Relaxed point defects in Li3Mg2Al7Te8Sb4 (P1)

Each is one defect in a periodic cell, named by the atoms that it adds and removes. Nearby atoms may have rearranged, and its site needn't be the most stable one. Unless it was free, the lattice is the bulk crystal's, which may come from another functional.

One Te vacancy (Al14Li6Mg4Sb8Te15, charge +2), relaxed in r2SCAN+rVV10:
47
Lattice="-8.6844 -0.0074 7.1919 8.6854 0.0046 7.1931 2.1741 11.5475 -0.0021" pbc="T T T"
Sb 2.167 5.149 2.515
Te 4.334 8.902 2.572
Te 0.006 8.956 2.595
Te 0.111 1.251 2.837
Al -0.03 6.441 3.326
Al 4.38 6.405 3.316
Li 2.208 10.234 3.393
Mg -2.16 2.625 3.516
Al 2.161 2.668 3.489
Li -2.238 10.157 3.496
Sb -0.01 6.386 6.043
Sb 4.372 6.395 6.026
Te -6.616 2.691 6.147
Te 2.199 2.802 6.148
Sb -4.335 6.433 6.096
Te 6.637 2.637 6.314
Te -2.186 2.659 6.276
Te -2.315 10.233 6.262
Te 6.665 10.259 6.272
Al -6.509 5.185 7.018
Al -2.195 5.147 7.065
Al 6.537 5.138 7.051
Al 2.194 5.275 7.108
Li 0.053 1.649 7.238
Al -4.475 8.864 7.152
Al 8.82 8.884 7.17
Li 8.737 1.288 7.341
Mg -4.415 1.414 7.259
Mg 4.361 1.444 7.258
Al -0.657 8.554 7.333
Al 5.017 8.557 7.319
Sb -2.134 5.163 9.709
Sb 6.502 5.193 9.697
Te 4.268 8.903 9.716
Te 0.035 8.953 9.739
Te 0.104 1.247 9.833
Sb 2.168 5.138 9.766
Te -4.432 1.249 9.997
Te 4.238 1.235 9.989
Al -0.012 6.436 10.604
Al 4.356 6.405 10.599
Mg -2.115 2.594 10.736
Al 2.127 2.619 10.675
Li -2.198 10.177 10.702
Li 2.193 10.314 10.725
Sb -0.005 6.441 13.298
Te 2.174 10.25 13.452

One Te vacancy (Al14Li6Mg4Sb8Te15, charge -2), relaxed in r2SCAN+rVV10:
47
Lattice="-8.6844 -0.0074 7.1919 8.6854 0.0046 7.1931 2.1741 11.5475 -0.0021" pbc="T T T"
Li 0.024 1.263 0.189
Sb 2.142 5.097 2.522
Te 4.225 8.88 2.679
Te 0.081 8.963 2.695
Te 0.103 1.046 2.933
Al -0.025 6.432 3.439
Al 4.351 6.365 3.436
Al 2.118 2.597 3.511
Li -2.313 10.102 3.501
Mg -2.117 2.591 3.579
Li 2.216 10.064 4.365
Te -6.6 2.683 6.109
Sb -4.323 6.459 6.101
Sb 4.332 6.54 6.118
Sb 0.015 6.558 6.128
Te 2.116 2.684 6.181
Te 6.624 2.697 6.304
Te -2.296 10.162 6.294
Te 6.642 10.178 6.29
Te -2.083 2.647 6.356
Al 0.376 9.306 6.834
Al 3.978 9.27 6.813
Li 0.021 0.837 6.994
Al -6.509 5.2 7.005
Al 2.174 5.247 7.017
Mg -4.378 1.295 7.129
Mg 4.383 1.31 7.131
Al -2.123 5.228 7.072
Al 6.483 5.249 7.057
Al -4.409 8.895 7.236
Al 8.755 8.932 7.247
Te 4.255 8.887 9.57
Te 0.078 8.979 9.603
Sb 2.155 5.144 9.73
Sb -2.135 5.187 9.737
Sb 6.517 5.17 9.727
Te 0.111 1.17 9.782
Te -4.438 1.247 9.926
Te 4.258 1.251 9.926
Al 4.355 6.479 10.544
Al 2.11 2.611 10.606
Al -0.007 6.55 10.553
Mg -2.091 2.581 10.695
Li -2.139 10.099 10.689
Li 2.217 10.147 10.794
Sb -0.002 6.49 13.305
Te 2.178 10.225 13.543

One Te vacancy (Al14Li6Mg4Sb8Te15, charge +1, atomic moments summing to 0.4 μB), loosely relaxed in r2SCAN+rVV10:
47
Lattice="-8.6844 -0.0074 7.1919 8.6854 0.0046 7.1931 2.1741 11.5475 -0.0021" pbc="T T T"
Sb 2.194 5.154 2.512
Te 0.009 8.939 2.591
Te 4.365 8.936 2.566
Te 0.125 1.27 2.834
Al 4.407 6.431 3.3
Al -0.013 6.423 3.364
Li 2.202 10.236 3.395
Mg -2.159 2.621 3.546
Al 2.189 2.675 3.494
Li -2.238 10.148 3.521
Sb 4.381 6.384 6.018
Sb 0.021 6.469 6.043
Te -6.615 2.706 6.131
Sb -4.312 6.441 6.087
Te 2.206 2.795 6.15
Te -2.288 10.258 6.249
Te -2.223 2.631 6.298
Te 6.642 2.638 6.282
Te 6.653 10.246 6.275
Al -6.481 5.195 7.015
Al -2.118 5.167 6.998
Al 6.55 5.135 7.052
Al 2.159 5.29 7.081
Al -4.387 8.9 7.118
Mg -4.453 1.353 7.249
Mg 4.374 1.436 7.24
Li 0.04 1.621 7.192
Al 8.817 8.881 7.174
Li 8.742 1.289 7.336
Al 4.999 8.548 7.319
Al -1.321 8.172 7.662
Sb -2.089 5.233 9.661
Sb 2.164 5.155 9.748
Sb 6.516 5.183 9.698
Te 4.266 8.904 9.716
Te 0.119 8.97 9.686
Te 0.117 1.278 9.809
Te 4.245 1.238 9.97
Te -4.411 1.252 10.001
Al 4.36 6.398 10.59
Al 0.019 6.521 10.617
Al 2.142 2.643 10.657
Mg -2.102 2.653 10.691
Li -2.095 10.141 10.703
Li 2.19 10.359 10.76
Sb 0.01 6.438 13.307
Te 2.173 10.244 13.481

One Te vacancy (Al14Li6Mg4Sb8Te15, charge -1, atomic moments summing to 0.4 μB), relaxed in r2SCAN+rVV10:
47
Lattice="-8.6844 -0.0074 7.1919 8.6854 0.0046 7.1931 2.1741 11.5475 -0.0021" pbc="T T T"
Sb 2.148 5.105 2.51
Te 4.268 8.89 2.647
Te 0.059 8.962 2.661
Te 0.1 1.08 2.903
Al -0.018 6.436 3.409
Al 4.35 6.379 3.406
Mg -2.122 2.607 3.544
Al 2.129 2.601 3.482
Li -2.278 10.128 3.521
Li 2.211 10.066 4.106
Te -6.595 2.69 6.12
Sb -4.332 6.483 6.093
Sb 0.031 6.488 6.106
Sb 4.318 6.479 6.097
Te 2.156 2.669 6.152
Te -2.133 2.714 6.317
Te 6.606 2.693 6.306
Te -2.14 10.141 6.308
Te 6.486 10.142 6.302
Al -6.506 5.21 7.004
Al 2.178 5.19 7.02
Al 0.475 9.075 6.963
Al 3.881 9.054 6.957
Li 0.01 1.226 7.1
Mg -4.372 1.297 7.125
Al 6.493 5.238 7.061
Al -2.153 5.26 7.083
Mg 4.384 1.281 7.152
Al -4.366 8.926 7.199
Al 8.703 8.933 7.209
Li 8.705 1.294 7.373
Te 4.251 8.894 9.636
Sb 2.16 5.125 9.724
Sb -2.136 5.192 9.738
Sb 6.514 5.187 9.72
Te 0.098 8.97 9.652
Te 0.108 1.187 9.814
Te -4.432 1.246 9.915
Te 4.258 1.245 9.939
Al 2.121 2.607 10.63
Al 0.006 6.515 10.56
Al 4.344 6.455 10.554
Mg -2.104 2.59 10.705
Li -2.148 10.132 10.697
Li 2.216 10.192 10.825
Sb -0.007 6.48 13.294
Te 2.166 10.245 13.551

One Sb vacancy (Al14Li6Mg4Sb7Te16, charge +3), loosely relaxed in r2SCAN+rVV10:
47
Lattice="-8.6844 -0.0074 7.1919 8.6854 0.0046 7.1931 2.1741 11.5475 -0.0021" pbc="T T T"
Sb 2.101 5.048 2.501
Te 4.489 8.819 2.519
Te 0.084 9.011 2.616
Te 0.104 1.21 2.76
Al -0.02 6.514 3.331
Al 2.119 2.581 3.534
Li -2.21 10.146 3.517
Li 2.337 10.19 3.541
Mg -2.105 2.567 3.608
Al 3.818 6.647 3.613
Sb -4.442 6.476 6.029
Sb 0.07 6.48 6.045
Te -6.639 2.677 6.167
Te 2.168 2.691 6.167
Al -2.192 5.176 6.229
Sb 4.349 6.467 6.187
Sb 8.678 6.477 6.195
Te -2.174 10.175 6.28
Te 2.168 10.192 6.263
Te 6.512 10.217 6.345
Te -2.083 2.654 6.438
Te 6.594 2.67 6.375
Al -6.511 5.153 7.024
Al 2.164 5.169 7.019
Li 0.116 1.239 7.138
Mg -4.416 1.342 7.119
Al 6.509 5.164 7.084
Al -4.389 8.903 7.095
Al 0.033 8.904 7.125
Al 4.299 8.942 7.206
Al 8.727 8.954 7.212
Li 8.712 1.241 7.292
Mg 4.342 1.35 7.287
Sb 2.184 5.051 9.691
Te -0.122 8.92 9.75
Te 0.121 1.277 9.808
Sb 6.516 5.182 9.76
Te 4.248 8.95 9.801
Te -4.451 1.289 9.884
Te 4.268 1.253 10.036
Al 4.332 6.461 10.511
Al 2.142 2.581 10.726
Li 2.099 10.276 10.719
Al 0.52 6.709 10.817
Li -2.226 10.283 10.836
Mg -2.124 2.234 10.899
Te 2.161 10.22 13.455

One Sb vacancy (Al14Li6Mg4Sb7Te16, charge -3), loosely relaxed in r2SCAN+rVV10:
47
Lattice="-8.6844 -0.0074 7.1919 8.6854 0.0046 7.1931 2.1741 11.5475 -0.0021" pbc="T T T"
Te 3.972 8.356 2.548
Sb -1.972 5.296 2.559
Al 2.649 5.539 2.58
Te -0.046 9.09 2.607
Te 0.446 1.534 2.763
Al 0.332 6.513 3.371
Li 2.295 10.364 3.397
Mg -1.919 2.717 3.544
Al 2.571 3.053 3.5
Li -2.284 10.235 3.59
Sb -4.222 6.435 6.004
Sb 4.387 6.411 5.975
Sb 0.037 6.418 6.136
Te -6.463 2.77 6.188
Te 2.227 2.757 6.204
Te -2.058 2.665 6.329
Te 6.653 2.7 6.312
Te 2.141 10.178 6.277
Te 6.462 10.185 6.28
Te -2.23 10.2 6.393
Al 2.288 5.274 7.12
Al 6.518 5.252 7.116
Li 0.122 1.287 7.197
Mg 4.409 1.37 7.193
Al -2.115 5.192 7.204
Al -6.354 5.319 7.197
Al -4.454 8.788 7.215
Al 0.006 8.846 7.195
Al 4.27 8.766 7.15
Al 8.679 8.888 7.184
Mg -4.301 1.381 7.296
Li 8.808 1.351 7.275
Sb -2.456 5.198 9.814
Sb 2.169 5.186 9.793
Te -0.09 8.898 9.816
Te 4.258 8.94 9.763
Te 0.281 1.231 9.917
Te 4.426 1.331 9.981
Te -4.29 1.15 10.056
Al 4.454 6.431 10.542
Al -0.186 6.33 10.595
Li -2.535 9.911 10.636
Mg -1.97 2.641 10.674
Al 2.278 2.688 10.714
Li 2.105 10.207 10.772
Sb 0.054 6.423 13.317
Te 2.145 10.234 13.514

One Sb vacancy (Al14Li6Mg4Sb7Te16, charge +1), relaxed in r2SCAN+rVV10:
47
Lattice="-8.6844 -0.0074 7.1919 8.6854 0.0046 7.1931 2.1741 11.5475 -0.0021" pbc="T T T"
Sb 2.209 5.131 2.526
Sb -2.162 5.146 2.597
Te 4.434 8.776 2.562
Te 0.044 8.902 2.554
Te 0.076 1.242 2.763
Al 4.623 6.238 3.202
Al -0.011 6.44 3.448
Al 2.122 2.639 3.482
Li -2.22 10.144 3.454
Li 2.261 10.153 3.54
Mg -2.113 2.625 3.72
Sb 4.425 6.391 5.985
Te -6.588 2.678 6.131
Te 2.12 2.692 6.152
Te 6.575 2.743 6.207
Sb -4.343 6.433 6.182
Sb -0.038 6.417 6.205
Te -2.173 10.202 6.259
Te 2.171 10.193 6.291
Te 6.515 10.217 6.299
Te -2.115 2.797 6.537
Al -6.556 5.172 7.011
Al 2.222 5.198 6.993
Al 6.496 5.177 7.149
Al 4.324 8.84 7.092
Al -4.385 8.907 7.145
Al 8.706 8.86 7.11
Li 0.038 1.269 7.211
Li 8.663 1.309 7.238
Mg -4.377 1.358 7.18
Mg 4.37 1.397 7.19
Al 0.027 8.896 7.152
Al -2.217 5.291 7.397
Sb 2.146 5.118 9.708
Te 4.261 8.86 9.729
Te -0.082 8.828 9.77
Te -4.368 1.396 9.949
Te 0.013 1.359 9.9
Te 4.289 1.284 9.974
Al -0.152 6.325 10.497
Mg -2.136 2.911 10.626
Al 4.362 6.415 10.634
Al 2.139 2.616 10.654
Li 2.129 10.25 10.721
Li -2.194 10.286 10.712
Sb -0.075 6.388 13.236
Te 2.157 10.214 13.483

One Sb vacancy (Al14Li6Mg4Sb7Te16, charge -1), relaxed in r2SCAN+rVV10:
47
Lattice="-8.6844 -0.0074 7.1919 8.6854 0.0046 7.1931 2.1741 11.5475 -0.0021" pbc="T T T"
Sb 2.036 5.088 2.503
Te 0.087 8.87 2.482
Te 4.51 8.484 2.586
Te -0.09 1.157 2.808
Al 4.593 5.787 3.162
Al 1.964 2.597 3.446
Al -0.039 6.436 3.453
Li 2.381 10.018 3.494
Li -2.142 10.164 3.456
Mg -2.202 2.667 3.8
Sb 4.425 6.39 5.964
Te -6.59 2.688 6.148
Te 2.076 2.728 6.142
Te 6.515 2.749 6.164
Sb 0.001 6.456 6.175
Sb -4.17 6.343 6.303
Te -2.129 10.228 6.282
Te 2.267 10.242 6.281
Te 6.544 10.21 6.302
Te -2.118 2.922 6.633
Al -6.56 5.229 6.977
Al 2.265 5.249 7.018
Al 8.743 8.782 7.018
Al 6.524 5.2 7.097
Al 4.359 8.804 7.115
Al 0.112 8.934 7.132
Li 8.608 1.327 7.244
Mg -4.352 1.401 7.231
Mg 4.328 1.42 7.186
Al -4.315 8.828 7.189
Li -0.004 1.321 7.278
Al -1.936 5.403 7.88
Sb 2.245 5.186 9.736
Te 0.082 8.912 9.742
Sb 6.536 5.149 9.758
Te 4.332 8.864 9.769
Te -4.526 1.288 9.99
Te 4.194 1.309 9.986
Te -0.189 1.595 9.965
Al -0.22 6.27 10.044
Mg -2.524 3.255 10.541
Al 2.048 2.696 10.662
Al 4.438 6.403 10.721
Li -2.19 10.128 10.679
Li 2.224 10.422 10.687
Sb -0.08 6.355 13.018
Te 2.233 10.176 13.5

One Sb vacancy (Al14Li6Mg4Sb7Te16, charge +2, atomic moments summing to 0.3 μB), relaxed in r2SCAN+rVV10:
47
Lattice="-8.6844 -0.0074 7.1919 8.6854 0.0046 7.1931 2.1741 11.5475 -0.0021" pbc="T T T"
Sb 2.193 5.07 2.545
Te 4.438 8.604 2.602
Te 0.055 9.041 2.592
Te 0.054 1.15 2.704
Sb -2.11 5.227 2.735
Al 0.119 6.565 3.376
Al 2.041 2.58 3.464
Al 4.473 6.119 3.488
Mg -2.171 2.498 3.573
Li 2.351 10.116 3.562
Li -2.232 10.16 3.559
Al -2.181 5.109 5.915
Sb -4.433 6.447 6.035
Te 2.098 2.67 6.131
Sb 0.077 6.475 6.066
Te -6.618 2.659 6.159
Sb 4.385 6.413 6.18
Te 6.561 2.71 6.346
Sb 8.663 6.423 6.251
Te -2.157 10.168 6.334
Te 2.174 10.204 6.3
Te 6.536 10.191 6.285
Te -2.087 2.6 6.377
Al 2.18 5.149 6.996
Al -6.494 5.12 7.07
Li 8.682 1.226 7.214
Mg -4.41 1.347 7.186
Mg 4.312 1.347 7.19
Al 6.476 5.143 7.235
Al -4.327 8.831 7.2
Al 0.051 8.888 7.173
Al 4.326 8.906 7.154
Al 8.751 8.936 7.184
Li 0.096 1.243 7.28
Sb 2.207 5.091 9.686
Te -0.098 8.915 9.803
Te 4.233 8.992 9.76
Te -0.146 1.541 9.935
Te 4.156 1.253 9.956
Te -4.432 1.359 9.952
Al 4.323 6.523 10.543
Al 2.061 2.623 10.704
Li -2.307 10.26 10.726
Li 2.084 10.428 10.712
Mg -2.358 2.991 10.796
Al 0.466 6.664 10.852
Te 2.234 10.154 13.476

One Sb vacancy (Al14Li6Mg4Sb7Te16, charge -2, atomic moments summing to 0.3 μB), loosely relaxed in r2SCAN+rVV10:
47
Lattice="-8.6844 -0.0074 7.1919 8.6854 0.0046 7.1931 2.1741 11.5475 -0.0021" pbc="T T T"
Sb 2.112 5.121 2.514
Te 0.083 8.915 2.536
Te 4.515 8.496 2.565
Te -0.002 1.166 2.794
Al 4.735 5.779 3.104
Al 2.046 2.626 3.44
Al -0.015 6.437 3.436
Li 2.404 10.022 3.521
Li -2.153 10.17 3.504
Mg -2.159 2.674 3.737
Sb 4.398 6.409 5.971
Te -6.573 2.696 6.139
Te 2.093 2.727 6.139
Sb -0.037 6.431 6.141
Te 6.545 2.756 6.22
Sb -4.239 6.362 6.191
Te -2.141 10.226 6.309
Te 2.226 10.225 6.314
Te 6.539 10.201 6.297
Te -2.124 2.881 6.548
Al -6.567 5.241 7.003
Al 2.233 5.261 7.022
Al 6.509 5.236 7.12
Al 4.341 8.806 7.139
Al 8.741 8.79 7.083
Li 8.646 1.329 7.245
Mg -4.341 1.408 7.242
Mg 4.341 1.409 7.169
Al -4.333 8.813 7.168
Al 0.081 8.876 7.157
Li -0.008 1.329 7.267
Al -2.077 5.387 7.767
Sb 2.165 5.179 9.722
Sb 6.51 5.199 9.769
Te 0.026 8.743 9.757
Te 4.309 8.923 9.777
Te 4.228 1.293 9.97
Te -4.399 1.377 10.013
Te -0.149 1.559 9.97
Al -0.423 6.046 10.112
Al 2.087 2.69 10.643
Mg -2.328 3.399 10.618
Li -2.164 10.161 10.638
Al 4.348 6.427 10.662
Li 2.117 10.358 10.691
Sb -0.067 6.38 13.093
Te 2.212 10.188 13.513

One Sb vacancy (Al14Li6Mg4Sb7Te16, charge -4, atomic moments summing to 0.3 μB), loosely relaxed in r2SCAN+rVV10:
47
Lattice="-8.6844 -0.0074 7.1919 8.6854 0.0046 7.1931 2.1741 11.5475 -0.0021" pbc="T T T"
Te 4.14 8.632 2.53
Sb -1.922 5.282 2.586
Te 0.011 8.984 2.606
Al 2.875 5.459 2.679
Te 0.3 1.389 2.757
Al 0.5 6.369 3.329
Al 2.37 3.005 3.395
Mg -1.984 2.695 3.534
Li -2.21 10.202 3.532
Li 2.272 10.306 3.454
Sb 4.38 6.419 5.989
Sb -4.278 6.471 6.04
Sb 0.037 6.401 6.126
Te 2.19 2.739 6.173
Te -6.467 2.771 6.196
Te -2.071 2.695 6.329
Te 6.636 2.719 6.305
Te -2.15 10.213 6.32
Te 2.175 10.181 6.317
Te 6.499 10.184 6.303
Al 2.277 5.249 7.125
Al 6.509 5.273 7.144
Li 0.104 1.306 7.221
Mg 4.385 1.387 7.165
Al -2.161 5.236 7.206
Al 0.037 8.828 7.187
Al 4.307 8.765 7.175
Al -4.397 8.872 7.205
Al 8.719 8.867 7.184
Li 8.786 1.344 7.259
Mg -4.297 1.373 7.278
Al -6.389 5.312 7.325
Sb 2.174 5.195 9.803
Sb -2.607 5.266 9.817
Te -0.054 8.871 9.805
Te 4.291 8.926 9.787
Te 0.196 1.282 9.941
Te -4.347 1.17 10.028
Te 4.363 1.321 9.962
Al -0.238 6.287 10.572
Al 4.485 6.398 10.57
Li -2.425 10.021 10.631
Mg -2.077 2.704 10.666
Al 2.234 2.699 10.725
Li 2.119 10.216 10.737
Sb 0.052 6.409 13.31
Te 2.15 10.238 13.475

One Mg vacancy (Al14Li6Mg3Sb8Te16, charge -2), relaxed in r2SCAN+rVV10:
47
Lattice="-8.6844 -0.0074 7.1919 8.6854 0.0046 7.1931 2.1741 11.5475 -0.0021" pbc="T T T"
Sb 2.166 5.143 2.555
Te 0.014 8.946 2.583
Te 4.324 8.906 2.585
Te 0.107 1.273 2.705
Al 4.368 6.414 3.416
Al -0.026 6.452 3.403
Mg -2.226 2.55 3.486
Li -2.221 10.269 3.488
Al 2.127 2.647 3.573
Li 2.191 10.259 3.561
Te -6.584 2.7 6.146
Sb -4.328 6.418 6.095
Sb 0.009 6.419 6.118
Sb 4.367 6.432 6.116
Te 2.321 2.659 6.174
Te -2.074 2.668 6.282
Te -2.163 10.179 6.295
Te 2.199 10.203 6.318
Te 6.365 2.61 6.416
Te 6.521 10.29 6.371
Al 2.196 5.119 7.004
Al 6.52 5.086 7.045
Al -6.514 5.196 7.053
Al -2.165 5.17 7.089
Al 4.406 8.888 7.132
Al 8.632 8.893 7.138
Mg -4.345 1.382 7.165
Li 0.154 1.356 7.195
Li 8.606 1.369 7.191
Al -4.386 8.868 7.16
Al 0.061 8.872 7.171
Sb 2.167 5.112 9.72
Sb -2.16 5.151 9.744
Sb 6.536 5.168 9.722
Te 4.215 1.268 9.788
Te 0.013 8.943 9.79
Te 4.315 8.885 9.766
Te -4.435 1.286 9.919
Te 0.073 1.284 9.91
Al -0.002 6.427 10.592
Al 4.364 6.396 10.563
Al 2.202 2.579 10.653
Li 2.21 10.259 10.746
Li -2.205 10.212 10.806
Mg -2.138 2.604 10.901
Sb -0.015 6.418 13.305
Te 2.155 10.195 13.506

One Mg vacancy (Al14Li6Mg3Sb8Te16, charge -1, atomic moments summing to 0.6 μB), relaxed in r2SCAN+rVV10:
47
Lattice="-8.6844 -0.0074 7.1919 8.6854 0.0046 7.1931 2.1741 11.5475 -0.0021" pbc="T T T"
Sb 2.175 5.152 2.544
Te 0.021 8.94 2.59
Te 4.326 8.918 2.581
Te 0.119 1.282 2.743
Al -0.018 6.449 3.4
Al 4.368 6.435 3.404
Mg -2.215 2.555 3.53
Al 2.183 2.656 3.521
Li -2.2 10.283 3.471
Li 2.197 10.25 3.567
Sb -4.343 6.406 6.097
Sb 0.008 6.402 6.112
Sb 4.339 6.484 6.107
Te -6.629 2.665 6.159
Te 2.529 2.671 6.157
Te -2.031 2.651 6.316
Te -2.164 10.152 6.27
Te 2.186 10.213 6.318
Te 6.216 2.655 6.372
Te 6.526 10.276 6.372
Al 2.207 5.148 7.029
Al -6.524 5.17 7.046
Mg -4.341 1.351 7.131
Al -2.177 5.164 7.084
Al 6.449 5.165 7.088
Li 0.237 1.341 7.215
Li 8.525 1.304 7.227
Al -4.388 8.858 7.162
Al 0.06 8.865 7.177
Al 4.387 8.926 7.151
Al 8.615 8.864 7.155
Sb 2.173 5.125 9.732
Sb -2.167 5.17 9.737
Sb 6.527 5.167 9.747
Te 4.233 1.3 9.769
Te 0.018 8.942 9.794
Te 4.322 8.905 9.776
Te -4.426 1.242 9.89
Te 0.087 1.289 9.931
Al -0.008 6.43 10.586
Al 4.362 6.418 10.575
Al 2.213 2.598 10.663
Li 2.211 10.255 10.748
Mg -2.167 2.609 10.802
Li -2.197 10.184 10.817
Sb -0.037 6.384 13.299
Te 2.133 10.151 13.502

One Al vacancy (Al13Li6Mg4Sb8Te16, charge -3), loosely relaxed in r2SCAN+rVV10:
47
Lattice="-8.6844 -0.0074 7.1919 8.6854 0.0046 7.1931 2.1741 11.5475 -0.0021" pbc="T T T"
Sb 2.162 5.127 2.564
Te 0.03 8.941 2.598
Te 4.3 8.888 2.582
Te 0.099 1.247 2.67
Mg -2.128 2.634 3.518
Al -0.042 6.433 3.506
Al 4.371 6.399 3.507
Li -2.224 10.185 3.508
Al 2.132 2.61 3.574
Li 2.199 10.252 3.589
Te 2.127 2.776 6.139
Sb -4.319 6.421 6.105
Te -6.561 2.704 6.168
Sb 0.209 6.318 6.17
Sb 4.124 6.329 6.167
Te -2.106 2.706 6.304
Te 6.552 2.72 6.313
Te -2.17 10.191 6.302
Te 2.172 10.206 6.327
Te 6.537 10.204 6.312
Al 6.397 5.292 7.049
Mg 4.242 1.418 7.131
Al -6.508 5.221 7.087
Al -2.071 5.283 7.052
Al 0.047 8.759 7.11
Al 4.322 8.77 7.098
Li 0.104 1.326 7.185
Li 8.688 1.302 7.183
Mg -4.335 1.373 7.179
Al -4.367 8.854 7.163
Al 8.713 8.865 7.175
Sb 2.16 5.134 9.542
Sb -2.158 5.213 9.725
Sb 6.508 5.216 9.722
Te 4.326 8.863 9.743
Te 0.016 8.907 9.754
Te -4.424 1.245 9.937
Te 0.122 1.269 9.925
Te 4.231 1.289 9.939
Al 0.072 6.379 10.595
Al 4.264 6.35 10.585
Mg -2.127 2.641 10.727
Al 2.136 2.763 10.672
Li -2.192 10.154 10.716
Li 2.204 10.217 10.698
Sb -0.024 6.421 13.309
Te 2.173 10.183 13.477

One Al vacancy (Al13Li6Mg4Sb8Te16, charge -2, atomic moments summing to 0.5 μB), loosely relaxed in r2SCAN+rVV10:
47
Lattice="-8.6844 -0.0074 7.1919 8.6854 0.0046 7.1931 2.1741 11.5475 -0.0021" pbc="T T T"
Sb 2.135 5.107 2.524
Te 4.28 8.896 2.592
Te 0.016 8.952 2.593
Te 0.124 1.244 2.686
Al 4.321 6.387 3.415
Mg -2.116 2.613 3.518
Al -0.03 6.451 3.47
Li -2.229 10.188 3.516
Al 2.16 2.605 3.562
Li 2.182 10.255 3.593
Te -6.545 2.695 6.147
Te 2.213 2.893 6.124
Sb -4.286 6.413 6.123
Sb 0.24 6.387 6.14
Sb 4.133 6.363 6.114
Te -2.056 2.697 6.304
Te 6.544 2.661 6.321
Te 6.463 10.131 6.304
Te -2.187 10.192 6.306
Te 2.151 10.255 6.332
Mg 4.218 1.354 7.129
Al -6.515 5.204 7.052
Al -2.032 5.242 7.08
Al 6.375 5.189 7.099
Al 0.033 8.82 7.133
Li 8.712 1.289 7.193
Mg -4.312 1.381 7.179
Li 0.188 1.383 7.179
Al 4.225 8.809 7.163
Al 8.682 8.846 7.177
Al -4.386 8.852 7.169
Sb 2.173 5.144 9.54
Sb -2.146 5.206 9.747
Sb 6.495 5.208 9.756
Te 0.013 8.923 9.769
Te 4.307 8.869 9.78
Te -4.406 1.238 9.935
Te 0.144 1.284 9.904
Te 4.247 1.276 9.929
Al 0.077 6.4 10.596
Al 4.261 6.359 10.617
Mg -2.11 2.621 10.729
Al 2.164 2.756 10.658
Li -2.204 10.15 10.712
Li 2.191 10.246 10.704
Sb -0.073 6.399 13.309
Te 2.144 10.16 13.477

One interstitial Te atom (Al14Li6Mg4Sb8Te17, charge -2), loosely relaxed in r2SCAN+rVV10:
49
Lattice="-8.6844 -0.0074 7.1919 8.6854 0.0046 7.1931 2.1741 11.5475 -0.0021" pbc="T T T"
Sb 2.151 5.212 2.523
Te 0.092 9.079 2.467
Te 0.11 1.283 2.568
Te 4.584 8.849 2.733
Mg -2.083 2.704 3.399
Al 2.127 2.671 3.381
Al 4.412 6.361 3.443
Al 0.017 6.602 3.386
Li 2.344 10.232 3.428
Li 6.628 10.323 3.88
Te 8.673 11.486 5.407
Te 2.193 2.57 6.059
Te -6.619 2.733 6.087
Sb 0.018 6.343 6.095
Sb 4.207 6.437 6.137
Te -2.084 2.566 6.195
Sb -4.256 6.294 6.167
Te -2.064 10.095 6.193
Te 2.024 10.183 6.206
Te 6.576 3.187 6.425
Te 6.003 9.968 6.576
Te -5.926 10.071 6.551
Al 8.84 9.292 6.944
Mg 4.534 1.219 6.994
Li 8.532 1.248 6.99
Al 2.179 5.038 7.033
Al -6.557 5.261 7.019
Li 0.071 1.217 7.109
Mg -4.394 1.305 7.052
Al -2.125 5.032 7.093
Al 6.537 5.643 7.122
Al 0.033 8.8 7.125
Al -3.998 8.667 7.334
Al 3.907 8.773 7.34
Sb 2.185 5.138 9.729
Te 0.033 8.916 9.704
Te -4.444 1.332 9.802
Te 0.19 1.27 9.775
Te 4.326 1.297 9.845
Sb -2.13 5.046 9.761
Sb 6.546 5.361 9.755
Te 4.088 8.914 9.951
Li 6.441 10.159 10.538
Al 2.196 2.634 10.607
Al -0.029 6.444 10.563
Al 4.338 6.445 10.676
Mg -2.061 2.482 10.911
Li 2.084 10.374 11.078
Sb 0.06 6.725 13.258

One interstitial Te atom (Al14Li6Mg4Sb8Te17, charge -1, atomic moments summing to 0.6 μB), loosely relaxed in r2SCAN+rVV10:
49
Lattice="-8.6844 -0.0074 7.1919 8.6854 0.0046 7.1931 2.1741 11.5475 -0.0021" pbc="T T T"
Sb 2.163 5.183 2.513
Te 0.107 9.061 2.498
Te 0.084 1.294 2.604
Te 4.501 8.854 2.695
Al 2.116 2.657 3.412
Al 4.403 6.358 3.41
Al 0.031 6.57 3.371
Li 2.318 10.264 3.438
Mg -2.101 2.705 3.469
Te 8.569 11.325 5.437
Te 2.182 2.585 6.095
Te -6.582 2.757 6.119
Sb -4.247 6.357 6.133
Sb 0.029 6.361 6.075
Sb 4.25 6.415 6.1
Te -2.048 10.141 6.167
Te 2.022 10.234 6.19
Te -2.063 2.594 6.253
Te 6.599 3.11 6.386
Te 6.073 10.026 6.685
Al 2.182 5.066 7.026
Al -6.519 5.277 7.017
Al 8.926 9.199 7.019
Mg -4.368 1.329 7.093
Mg 4.52 1.307 7.092
Li 8.605 1.289 7.059
Al -2.122 5.081 7.074
Al 6.565 5.581 7.11
Al 0.037 8.817 7.089
Li 0.072 1.241 7.211
Al 3.887 8.766 7.22
Al -3.975 8.728 7.293
Sb -2.128 5.089 9.734
Sb 2.185 5.136 9.721
Sb 6.555 5.335 9.741
Te 0.01 8.911 9.672
Te 4.115 8.906 9.834
Te 0.142 1.248 9.891
Te -4.468 1.278 9.851
Te 4.306 1.312 9.904
Li 6.443 10.165 10.514
Al 2.171 2.644 10.647
Al -0.014 6.447 10.553
Al 4.351 6.447 10.632
Mg -2.129 2.537 10.848
Li -2.129 10.215 10.981
Li 2.073 10.275 10.989
Sb 0.073 6.687 13.251
Te 2.742 10.115 13.686
